Relaxed structures from a DFT study of an SnS-type monolayer of GeS; at -2% biaxial strain

They can include metastable forms, forms that only their symmetry keeps from distorting, and reference structures, such as a clean host or a free molecule. Many lattices were held, and may come from another functional.

A free-standing sheet (2 Ge and 2 S atoms), relaxed in r2SCAN+rVV10:
4
Lattice="4.504 0 0 0 3.4642 0 0 0 17" pbc="T T F"
S 0.205 0 7.351
Ge 2.457 1.732 7.357
Ge 0.205 0 9.643
S 2.457 1.732 9.649

A free-standing sheet (2 Ge and 2 S atoms), relaxed in r2SCAN+rVV10:
4
Lattice="4.504 0 0 0 3.4642 0 0 0 17" pbc="T T F"
Ge 2.775 1.732 7.165
S 4.392 0 7.468
S 2.139 1.732 9.49
Ge 0.522 0 9.793

A free-standing sheet (2 Ge and 2 S atoms), relaxed in r2SCAN+rVV10:
4
Lattice="4.504 0 0 0 3.4642 0 0 0 17" pbc="T T F"
Ge 1.867 1.732 7.115
S 0.232 0 7.53
S 2.43 1.732 9.47
Ge 0.794 0 9.885

A free-standing sheet (2 Ge and 2 S atoms), relaxed in r2SCAN+rVV10:
4
Lattice="4.504 0 0 0 3.4642 0 0 0 17" pbc="T T F"
Ge 2.457 1.846 7.332
S 0.205 3.35 7.383
S 2.457 1.618 9.617
Ge 0.205 0.114 9.668

A free-standing sheet (2 Ge and 2 S atoms), relaxed in r2SCAN+rVV10 while held at one point of the path of reversal:
4
Lattice="4.504 0 0 0 3.4642 0 0 0 17" pbc="T T F"
Ge 1.869 1.732 7.096
S 0.233 0 7.507
S 2.429 1.732 9.452
Ge 0.792 3.463 9.862

A free-standing sheet (2 Ge and 2 S atoms), relaxed in r2SCAN:
4
Lattice="4.5963 0 0 0 3.4646 0 0 0 17" pbc="T T F"
S 0.209 0 7.352
Ge 2.507 1.732 7.367
Ge 0.209 0 9.633
S 2.507 1.732 9.648

A free-standing sheet (2 Ge and 2 S atoms), relaxed in r2SCAN:
4
Lattice="4.5963 0 0 0 3.4646 0 0 0 17" pbc="T T F"
Ge 2.849 1.733 7.166
S 4.464 0 7.475
S 2.165 1.732 9.483
Ge 0.55 3.464 9.792

A free-standing sheet (2 Ge and 2 S atoms), relaxed in r2SCAN:
4
Lattice="4.5963 0 0 0 3.4646 0 0 0 17" pbc="T T F"
Ge 1.89 1.732 7.119
S 0.256 0 7.521
S 2.46 1.732 9.479
Ge 0.826 0 9.881

A free-standing sheet (2 Ge and 2 S atoms), relaxed in r2SCAN:
4
Lattice="4.5963 0 0 0 3.4646 0 0 0 17" pbc="T T F"
Ge 2.507 1.876 7.344
S 0.209 3.321 7.387
S 2.507 1.588 9.613
Ge 0.209 0.144 9.656

A free-standing sheet (2 Ge and 2 S atoms), relaxed in r2SCAN while held at one point of the path of reversal:
4
Lattice="4.5963 0 0 0 3.4646 0 0 0 17" pbc="T T F"
Ge 1.89 1.733 7.098
S 0.256 0.001 7.5
S 2.46 1.732 9.458
Ge 0.826 3.464 9.86

A free-standing sheet (2 Ge and 2 S atoms), relaxed in PBEsol:
4
Lattice="3.9508 0 0 0 3.6614 0 0 0 17" pbc="T T F"
S 0.035 0.001 7.324
Ge 2.298 1.83 7.269
S 2.011 1.831 9.634
Ge 0.324 0 9.69

A free-standing sheet (2 Ge and 2 S atoms), relaxed in PBEsol:
4
Lattice="3.9508 0 0 0 3.6614 0 0 0 17" pbc="T T F"
Ge 2.155 1.874 7.328
S 0.18 3.618 7.317
Ge 0.18 0.043 9.672
S 2.155 1.788 9.683

A free-standing sheet (2 Ge and 2 S atoms), relaxed in PBEsol while held at one point of the path of reversal:
4
Lattice="3.9508 0 0 0 3.6614 0 0 0 17" pbc="T T F"
Ge 2.152 1.869 7.321
S 0.18 3.624 7.31
Ge 0.182 0.037 9.664
S 2.155 1.793 9.676

A free-standing sheet (2 Ge and 2 S atoms), relaxed in LDA:
4
Lattice="3.8853 0 0 0 3.6406 0 0 0 17" pbc="T T F"
S 0.045 0 7.324
Ge 2.25 1.82 7.276
S 1.988 1.82 9.634
Ge 0.308 0 9.682

A free-standing sheet (2 Ge and 2 S atoms), relaxed in LDA:
4
Lattice="3.8853 0 0 0 3.6406 0 0 0 17" pbc="T T F"
Ge 2.119 1.867 7.327
S 0.177 3.594 7.323
Ge 0.177 0.047 9.673
S 2.119 1.774 9.677

A free-standing sheet (2 Ge and 2 S atoms), relaxed in LDA while held at one point of the path of reversal:
4
Lattice="3.8853 0 0 0 3.6406 0 0 0 17" pbc="T T F"
Ge 2.118 1.861 7.317
S 0.177 3.6 7.313
Ge 0.178 0.04 9.661
S 2.119 1.78 9.666
